Relaxed structures: Pbcn MgNb2O6(010) on P3221 SiO2(01-11)

1 cell of MgNb2O6(010) on 2 of SiO2(01-11), with [001] along [2-1-10]; the film is strained by −2.8% and −3.4% in the plane and +3.3% along its normal. The learned potential PET-MAD placed the film on the substrate, for up to three pairs of terminations. DFT then relaxed up to 6 Å on each side of the interface, with the rest of the substrate held and the rest of the film rigid, and the same atoms of each slab alone.

The interface (14 Mg, 28 Nb, 156 O and 36 Si atoms), relaxed in r2SCAN+rVV10:
234
Lattice="4.874 0 0 0 13.6808 0 0 0 53.76" pbc="T T F"
O 3.545 5.478 6.977
O 1.108 12.318 6.977
O 1.809 3.472 7.776
O 4.245 10.313 7.776
Si 2.731 4.816 8.091
Si 0.294 11.656 8.091
O 4.761 1.616 8.241
O 2.324 8.456 8.241
Si 1.31 2.265 8.661
Si 3.747 9.106 8.661
O 2.303 0.99 8.79
O 4.74 7.83 8.79
Si 3.807 0.562 8.946
O 1.646 5.864 8.88
Si 1.37 7.403 8.946
O 4.083 12.705 8.88
O 3.58 4.306 9.449
O 1.143 11.146 9.449
O 1.1 2.708 10.222
O 3.537 9.549 10.222
O 4.152 0.84 10.892
O 1.715 7.68 10.892
Si 3.594 4.703 10.98
Si 1.157 11.543 10.98
O 4.586 5.973 11.264
O 2.149 12.813 11.264
Si 0.173 2.236 11.414
Si 2.61 9.077 11.414
O 2.179 5.136 11.615
O 4.616 11.976 11.615
O 4.017 3.386 11.843
Si 1.16 6.329 11.834
O 1.58 10.226 11.843
Si 3.597 13.17 11.834
O 1.107 1.922 12.669
O 3.544 8.762 12.669
O 1.107 6.646 13.41
O 3.544 13.487 13.41
Si 1.132 2.183 14.265
Si 3.569 9.024 14.265
O 4.112 5.115 14.413
O 1.675 11.955 14.413
O 2.092 3.444 14.586
O 4.529 10.285 14.586
Si 0.173 6.402 14.701
Si 2.61 13.242 14.701
O 4.529 2.519 14.816
O 2.092 9.36 14.816
O 1.675 0.849 14.988
O 4.112 7.689 14.988
Si 3.569 3.78 15.136
Si 1.132 10.621 15.136
O 1.107 6.158 15.991
O 3.544 12.998 15.991
O 3.544 4.042 16.732
O 1.107 10.882 16.732
Si 1.132 6.419 17.587
Si 3.569 13.259 17.587
O 1.675 2.51 17.735
O 4.112 9.351 17.735
O 4.529 0.84 17.907
O 2.092 7.68 17.907
Si 2.61 3.797 18.022
Si 0.173 10.638 18.022
O 4.529 6.755 18.137
O 2.092 13.595 18.137
O 1.675 5.085 18.309
O 4.112 11.925 18.309
Si 1.132 1.176 18.458
Si 3.569 8.016 18.458
O 3.544 3.553 19.313
O 1.107 10.393 19.313
O 1.107 1.437 20.053
O 3.544 8.277 20.053
Si 3.642 3.903 20.888
Si 1.219 10.755 20.891
O 4.612 5.177 21.145
O 2.207 12.02 21.169
O 2.167 4.222 21.43
O 1.764 6.822 21.448
Si 2.699 8.142 21.417
O 4.257 0.004 21.532
Si 0.308 1.329 21.46
O 4.627 11.09 21.45
O 4.22 2.611 21.649
O 1.767 9.437 21.618
Si 1.161 5.395 21.897
Si 3.625 12.251 21.94
O 3.798 8.121 22.596
O 1.404 1.374 22.655
O 0.988 5.21 23.487
O 3.423 12.118 23.537
Si 3.478 8.003 24.175
Si 1.306 1.306 24.268
O 1.895 8.282 24.365
O 1.248 10.848 24.35
O 3.924 6.541 24.614
O 4.671 1.639 24.721
Si 2.296 12.045 24.707
O 1.599 13.493 24.724
Si 0.244 5.502 24.897
O 2.255 2.39 25.037
O 4.31 9.101 25.031
Si 1.021 9.435 25.108
O 4.259 4.184 25.371
Si 3.77 2.668 25.55
O 1.372 6.021 25.931
O 2.777 11.732 26.192
O 1.458 9.4 26.676
O 3.794 2.331 27.174
O 3.886 6.669 27.345
O 0.875 0.12 27.477
O 1.075 4.149 27.529
Nb 2.335 5.82 27.615
Nb 2.686 10.47 27.756
O 4.495 11.125 27.778
Mg 2.424 1.143 28.02
Nb 4.808 3.353 28.653
Mg 4.761 7.879 28.674
Nb 0.147 12.695 28.676
O 3.198 9.048 28.801
O 3.273 4.492 28.92
O 1.556 6.876 28.855
O 1.798 11.479 29.067
O 3.378 13.536 29.111
O 1.48 2.301 29.258
O 3.955 2.334 30.273
O 0.777 4.479 30.338
O 4.051 6.887 30.349
O 0.739 9.049 30.255
O 0.936 13.537 30.355
Mg 2.399 7.981 30.479
O 4.118 11.464 30.481
Nb 2.384 3.288 30.769
Nb 2.518 12.592 30.849
Nb 4.852 5.816 31.543
Nb 0.018 10.073 31.547
Mg 0.022 1.144 31.667
O 3.274 4.606 31.906
O 1.616 11.301 31.941
O 3.263 0.057 32.001
O 1.645 2.244 32.024
O 1.601 6.7 31.977
O 3.257 9.211 31.977
O 4.052 6.691 33.23
O 0.831 9.228 33.229
O 0.786 0.035 33.288
O 4.095 2.202 33.286
O 0.855 4.585 33.328
O 4.028 11.335 33.327
Mg 2.441 1.119 33.571
Nb 2.438 5.796 33.691
Nb 2.446 10.126 33.691
Nb 4.872 3.286 34.486
Nb 0.008 12.634 34.488
Mg 0.004 7.96 34.611
O 3.289 4.49 34.85
O 1.657 6.873 34.895
O 3.221 9.041 34.891
O 1.585 11.422 34.853
O 1.612 2.385 34.951
O 3.264 13.529 34.951
O 4.05 2.387 36.165
O 4.094 6.875 36.226
O 0.785 9.043 36.224
O 0.826 13.529 36.166
O 0.852 4.493 36.262
O 4.022 11.421 36.265
Mg 2.439 7.959 36.508
Nb 2.434 3.283 36.626
Nb 2.444 12.634 36.627
Nb 0 5.791 37.425
Nb 0.009 10.125 37.427
Mg 0.002 1.118 37.547
O 3.222 0.034 37.83
O 1.657 2.202 37.829
O 3.289 4.588 37.786
O 1.591 11.333 37.787
O 1.612 6.694 37.891
O 3.267 9.229 37.888
O 4.052 6.691 39.104
O 0.831 9.228 39.104
O 0.786 0.035 39.162
O 4.095 2.202 39.16
O 0.855 4.585 39.202
O 4.028 11.335 39.201
Mg 2.441 1.119 39.445
Nb 2.438 5.796 39.565
Nb 2.446 10.126 39.566
Nb 4.872 3.286 40.361
Nb 0.008 12.634 40.362
Mg 0.004 7.96 40.485
O 3.289 4.49 40.725
O 1.585 11.422 40.727
O 1.612 2.385 40.825
O 1.657 6.873 40.769
O 3.221 9.041 40.766
O 3.264 13.529 40.826
O 4.044 2.377 42.025
O 0.834 13.539 42.027
O 0.87 4.498 42.115
O 4.095 6.885 42.082
O 0.783 9.03 42.085
O 4.006 11.416 42.116
Mg 2.439 7.956 42.396
Nb 2.449 3.284 42.517
Nb 2.429 12.632 42.518
Nb 0.04 5.809 43.255
Nb 4.839 10.109 43.257
Mg 0.002 1.117 43.395
O 3.25 0.001 43.713
O 1.631 2.233 43.712
O 3.348 4.588 43.672
O 1.531 11.331 43.675
O 1.616 6.708 43.79
O 3.261 9.208 43.788
O 0.895 0.067 44.958
O 3.984 2.169 44.958
O 0.962 4.58 44.952
O 4.043 6.692 44.962
O 0.838 9.225 44.964
O 3.919 11.335 44.953
Mg 2.439 1.118 45.533
Nb 2.481 5.768 45.504
Nb 2.401 10.145 45.504
Nb 0.002 3.336 45.987
Nb 0.007 12.578 45.987
Mg 0.003 7.956 46.165
O 1.547 6.791 46.637
O 3.339 9.126 46.638
O 3.483 4.535 46.651
O 1.403 11.382 46.652
O 1.27 2.353 46.788
O 3.612 13.56 46.788

The strained slab of Pbcn MgNb2O6(010) alone (14 Mg, 28 Nb and 84 O atoms), relaxed in r2SCAN+rVV10:
126
Lattice="4.874 0 0 0 13.6808 0 0 0 33.6" pbc="T T F"
O 3.696 6.719 7.037
O 1.167 9.19 7.036
O 3.982 2.275 7.189
O 1.022 4.548 7.183
O 3.843 11.36 7.182
O 0.882 13.635 7.189
Mg 2.432 1.114 7.654
Nb 2.428 5.74 7.842
Nb 2.436 10.169 7.84
Nb 0.036 3.307 8.318
Mg 4.869 7.955 8.296
Nb 4.828 12.601 8.318
O 1.601 2.379 8.864
O 3.389 4.493 8.872
O 1.541 6.901 8.877
O 3.322 9.008 8.876
O 1.476 11.415 8.871
O 3.264 13.53 8.864
O 4.054 2.369 10.044
O 0.811 13.539 10.043
O 4.054 6.83 10.111
O 0.81 9.079 10.11
O 0.907 4.489 10.15
O 3.959 11.421 10.15
Mg 2.432 7.955 10.433
Nb 2.469 3.261 10.566
Nb 2.396 12.648 10.565
Nb 0.004 5.784 11.309
Nb 4.862 10.125 11.31
Mg 4.869 1.113 11.436
O 3.214 0.039 11.743
O 1.649 2.19 11.743
O 3.303 4.577 11.711
O 1.562 11.333 11.711
O 1.599 6.695 11.799
O 3.266 9.215 11.799
O 4.043 6.687 13.005
O 0.823 9.224 13.005
O 0.777 0.031 13.063
O 4.086 2.198 13.062
O 0.846 4.581 13.103
O 4.019 11.331 13.102
Mg 2.432 1.115 13.346
Nb 2.429 5.792 13.466
Nb 2.438 10.121 13.467
Nb 4.863 3.282 14.262
Nb 4.873 12.629 14.263
Mg 4.87 7.955 14.386
O 3.28 4.486 14.626
O 1.577 11.418 14.628
O 1.603 2.38 14.726
O 1.649 6.869 14.67
O 3.212 9.036 14.667
O 3.256 13.525 14.727
O 4.042 2.383 15.941
O 0.817 13.524 15.942
O 0.843 4.488 16.037
O 4.085 6.87 16.002
O 0.776 9.038 15.999
O 4.013 11.416 16.04
Mg 2.43 7.954 16.284
Nb 2.426 3.278 16.401
Nb 2.435 12.63 16.402
Nb 4.865 5.787 17.201
Nb 0 10.121 17.202
Mg 4.867 1.113 17.322
O 3.213 0.03 17.606
O 1.649 2.198 17.604
O 3.28 4.583 17.561
O 1.582 11.329 17.562
O 1.603 6.689 17.667
O 3.258 9.225 17.663
O 0.777 0.031 18.937
O 4.086 2.198 18.936
O 4.043 6.687 18.88
O 0.823 9.224 18.879
O 0.846 4.581 18.978
O 4.019 11.331 18.977
Mg 2.432 1.115 19.22
Nb 2.429 5.792 19.341
Nb 2.438 10.121 19.341
Nb 4.863 3.282 20.136
Nb 4.873 12.629 20.138
Mg 4.87 7.955 20.26
O 3.28 4.486 20.5
O 1.649 6.869 20.545
O 3.212 9.036 20.541
O 1.577 11.418 20.503
O 1.603 2.38 20.601
O 3.256 13.525 20.601
O 4.035 2.373 21.801
O 0.825 13.534 21.802
O 0.861 4.493 21.89
O 4.086 6.881 21.857
O 0.774 9.025 21.86
O 3.997 11.412 21.892
Mg 2.43 7.951 22.171
Nb 2.44 3.28 22.292
Nb 2.42 12.627 22.293
Nb 0.031 5.804 23.031
Nb 4.83 10.104 23.033
Mg 4.867 1.112 23.171
O 3.339 4.584 23.447
O 1.522 11.326 23.45
O 1.622 2.228 23.487
O 3.241 13.677 23.489
O 1.607 6.704 23.565
O 3.253 9.204 23.564
O 0.886 0.062 24.733
O 3.975 2.165 24.733
O 0.953 4.576 24.728
O 4.034 6.687 24.737
O 0.829 9.221 24.739
O 3.91 11.33 24.728
Mg 2.43 1.114 25.308
Nb 2.472 5.763 25.279
Nb 2.392 10.141 25.279
Nb 4.867 3.331 25.762
Nb 4.872 12.573 25.762
Mg 4.869 7.952 25.94
O 3.474 4.53 26.427
O 1.538 6.787 26.412
O 3.33 9.121 26.413
O 1.394 11.377 26.427
O 1.261 2.348 26.563
O 3.603 13.555 26.563
